Relaxed structures: C2/m Al2O3(100) on Pca21 CoAsS(100)

2 cells of Al2O3(100) on 1 of CoAsS(100), with [001] along [001]; the film is strained by −1.3% and −4.4% in the plane and +2.9% along its normal. The learned potential PET-MAD placed the film on the substrate, for up to three pairs of terminations. DFT then relaxed up to 6 Å on each side of the interface, with the rest of the substrate held and the rest of the film rigid, and the same atoms of each slab alone.

The interface (32 Al, 16 As, 16 Co, 48 O and 16 S atoms), relaxed in r2SCAN+rVV10:
128
Lattice="5.5386 0 0 0 5.5501 0 0 0 60.48" pbc="T T F"
S 0.704 0.663 7.824
As 2.024 3.378 7.896
Co 2.714 1.337 8.551
Co 0.048 4.252 8.623
S 3.44 4.829 8.99
As 4.886 2.051 9.053
As 2.099 2.073 10.584
S 0.664 4.83 10.603
Co 2.764 4.22 11.2
Co 5.536 1.324 11.266
S 3.444 0.714 11.867
As 4.872 3.483 11.883
S 0.666 0.723 13.335
As 2.119 3.498 13.325
Co 2.772 1.335 13.961
Co 0.003 4.215 14.018
S 3.435 4.827 14.644
As 4.888 2.052 14.654
As 2.119 2.052 16.097
S 0.666 4.827 16.107
Co 2.772 4.215 16.733
Co 0.003 1.335 16.79
S 3.435 0.723 17.416
As 4.888 3.498 17.426
S 0.666 0.723 18.879
As 2.119 3.498 18.869
Co 2.772 1.335 19.505
Co 0.003 4.215 19.562
As 4.888 2.052 20.198
S 3.435 4.827 20.188
As 2.119 2.052 21.641
S 0.666 4.827 21.651
Co 0.003 1.335 22.334
Co 2.772 4.215 22.277
S 3.435 0.723 22.96
As 4.888 3.498 22.97
S 0.66 0.731 24.428
As 2.098 3.502 24.405
Co 2.749 1.345 25.051
Co 5.529 4.229 25.105
As 4.851 2.09 25.709
S 3.409 4.843 25.704
As 2.082 2.062 27.224
S 0.639 4.851 27.317
Co 5.463 1.347 27.741
Co 2.783 4.263 27.671
S 3.451 0.666 28.438
As 4.729 3.382 28.374
O 1.984 2.241 31.068
O 1.984 4.992 31.076
O 4.462 4.998 31.138
O 4.455 2.232 31.152
Al 3.216 0.84 31.278
Al 3.219 3.618 31.36
Al 0.469 2.234 31.996
Al 0.467 5.007 31.997
O 0.488 0.846 33.051
O 3.184 0.847 33.143
O 0.485 3.621 33.056
O 3.183 3.624 33.173
Al 3.222 2.227 34.185
Al 3.221 5.019 34.186
Al 0.391 0.85 34.943
Al 0.389 3.625 34.944
O 4.742 2.236 35.017
O 4.742 5.015 35.017
O 1.725 2.236 35.14
O 1.724 5.013 35.141
O 0.551 0.853 36.93
O 0.551 3.628 36.93
O 3.087 0.846 37.065
Al 1.893 2.234 37.112
O 3.087 3.621 37.065
Al 1.893 5.01 37.112
Al 4.604 0.841 37.917
Al 4.604 3.616 37.917
O 1.766 2.242 38.985
O 4.648 2.228 38.955
O 1.766 5.017 38.985
O 4.648 5.003 38.955
Al 1.808 0.855 40.024
Al 1.808 3.63 40.024
Al 4.519 2.236 40.829
Al 4.519 5.011 40.829
O 3.327 0.848 40.874
O 3.327 3.624 40.874
O 0.324 0.845 41.011
O 0.324 3.62 41.011
O 4.682 2.24 42.795
O 4.682 5.015 42.795
O 1.679 2.233 42.929
O 1.679 5.008 42.929
Al 0.486 0.847 42.976
Al 0.486 3.622 42.976
Al 3.197 2.228 43.782
Al 3.197 5.003 43.782
O 3.241 0.841 44.819
O 0.359 0.854 44.85
O 0.359 3.629 44.85
O 3.241 3.616 44.819
Al 0.401 2.242 45.888
Al 0.401 5.017 45.888
Al 3.112 0.848 46.693
O 1.92 2.236 46.738
Al 3.112 3.623 46.693
O 1.92 5.011 46.738
O 4.455 2.232 46.875
O 4.455 5.008 46.875
O 3.283 0.842 48.651
O 3.283 3.617 48.651
O 0.262 0.842 48.759
O 0.262 3.617 48.759
Al 4.616 2.23 48.859
Al 4.616 5.005 48.859
Al 1.78 0.842 49.589
Al 1.78 3.617 49.589
O 1.816 2.229 50.615
O 1.816 5.004 50.615
O 4.531 2.231 50.752
O 4.531 5.006 50.752
Al 4.545 0.843 51.822
Al 4.545 3.619 51.822
Al 1.787 2.232 52.438
Al 1.787 5.007 52.438
O 0.559 0.844 52.683
O 3.006 0.845 52.708
O 0.559 3.619 52.683
O 3.006 3.62 52.708

The slab of Pca21 CoAsS(100) alone (16 As, 16 Co and 16 S atoms), relaxed in r2SCAN+rVV10:
48
Lattice="5.5386 0 0 0 5.5501 0 0 0 34.56" pbc="T T F"
S 0.704 0.663 6.956
As 2.024 3.378 7.028
Co 2.714 1.337 7.682
Co 0.048 4.252 7.755
S 3.44 4.829 8.121
As 4.886 2.051 8.185
As 2.099 2.073 9.716
S 0.664 4.83 9.735
Co 2.764 4.22 10.331
Co 5.536 1.324 10.397
S 3.444 0.714 10.999
As 4.872 3.483 11.014
S 0.666 0.723 12.467
As 2.119 3.498 12.457
Co 2.772 1.335 13.092
Co 0.003 4.215 13.15
As 4.888 2.052 13.785
S 3.435 4.827 13.775
As 2.119 2.052 15.229
S 0.666 4.827 15.239
Co 0.003 1.335 15.922
Co 2.772 4.215 15.864
S 3.435 0.723 16.547
As 4.888 3.498 16.557
S 0.666 0.723 18.011
As 2.119 3.498 18.001
Co 2.772 1.335 18.636
Co 0.003 4.215 18.694
As 4.888 2.052 19.329
S 3.435 4.827 19.319
As 2.119 2.052 20.773
S 0.666 4.827 20.783
Co 2.772 4.215 21.408
Co 0.003 1.335 21.466
S 3.435 0.723 22.091
As 4.888 3.498 22.101
As 2.104 3.486 23.541
S 0.664 0.72 23.56
Co 2.757 1.328 24.187
Co 5.535 4.214 24.242
S 3.42 4.822 24.846
As 4.865 2.073 24.857
As 2.108 2.021 26.369
S 0.653 4.801 26.432
Co 2.812 4.226 26.814
Co 5.478 1.312 26.873
S 3.474 0.616 27.58
As 4.786 3.345 27.589

The strained slab of C2/m Al2O3(100) alone (32 Al and 48 O atoms), relaxed in r2SCAN+rVV10:
80
Lattice="5.5386 0 0 0 5.5501 0 0 0 35.84" pbc="T T F"
O 1.985 2.28 7.108
O 4.437 2.28 7.133
O 1.985 5.055 7.108
O 4.437 5.055 7.133
Al 3.208 0.892 7.373
Al 3.208 3.668 7.373
Al 0.448 2.28 7.993
Al 0.448 5.055 7.993
O 0.467 0.892 9.06
O 0.466 3.667 9.06
O 3.18 0.892 9.196
O 3.18 3.667 9.196
Al 3.215 2.28 10.22
Al 3.215 5.055 10.22
Al 0.381 0.892 10.956
O 4.737 2.28 11.043
Al 0.382 3.667 10.956
O 4.737 5.055 11.042
O 1.713 2.279 11.159
O 1.713 5.055 11.159
O 0.541 0.895 12.949
O 0.541 3.67 12.949
O 3.076 0.888 13.083
Al 1.883 2.277 13.13
O 3.076 3.663 13.083
Al 1.883 5.052 13.13
Al 4.594 0.883 13.936
Al 4.594 3.658 13.936
O 1.756 2.284 15.004
O 4.638 2.271 14.974
O 4.638 5.046 14.974
O 1.756 5.059 15.004
Al 1.798 0.897 16.042
Al 1.798 3.672 16.042
Al 4.509 2.278 16.847
Al 4.509 5.053 16.847
O 3.317 0.891 16.892
O 3.317 3.666 16.892
O 0.313 0.887 17.029
O 0.313 3.663 17.029
O 4.672 2.283 18.813
O 4.672 5.058 18.813
O 1.669 2.276 18.947
O 1.669 5.051 18.947
Al 0.476 0.889 18.994
Al 0.476 3.664 18.994
Al 3.187 2.271 19.8
Al 3.187 5.046 19.8
O 3.231 0.883 20.838
O 3.231 3.659 20.838
O 0.349 0.897 20.868
O 0.349 3.672 20.868
Al 0.391 2.285 21.906
Al 0.391 5.06 21.906
Al 3.102 0.89 22.711
Al 3.102 3.666 22.711
O 1.91 2.279 22.756
O 1.91 5.054 22.756
O 4.445 2.275 22.893
O 4.445 5.05 22.893
O 3.273 0.885 24.67
O 3.273 3.66 24.67
O 0.252 0.884 24.777
O 0.252 3.659 24.777
Al 4.606 2.272 24.877
Al 4.606 5.047 24.877
Al 1.77 0.884 25.608
Al 1.77 3.659 25.608
O 1.806 2.272 26.633
O 1.806 5.047 26.633
O 4.521 2.273 26.771
O 4.521 5.048 26.771
Al 4.535 0.886 27.84
Al 4.535 3.661 27.84
Al 1.776 2.275 28.457
Al 1.776 5.05 28.457
O 0.549 0.886 28.701
O 2.996 0.887 28.726
O 0.549 3.661 28.701
O 2.996 3.662 28.726
